Relaxed structures: P63/mmc Hf(0001) on P63/mmc MoSe2(0001)

1 cell of Hf(0001) on 1 of MoSe2(0001), with [1-210] along [11-20]; the film is strained by +4.0% and +4.0% in the plane and −1.5% along its normal. The learned potential PET-MAD placed the film on the substrate, for up to three pairs of terminations. DFT then relaxed up to 6 Å on each side of the interface, with the rest of the substrate held and the rest of the film rigid, and the same atoms of each slab alone.

The strained slab of P63/mmc Hf(0001) alone (Hf5), relaxed in r2SCAN+rVV10:
5
Lattice="3.31 0 0 -1.655 2.8665 0 0 0 23.04" pbc="T T F"
Hf 1.672 0.96 6.71
Hf 0.009 0.009 9.025
Hf 1.662 0.965 11.517
Hf 0.007 0.01 14.049
Hf 1.659 0.964 16.413
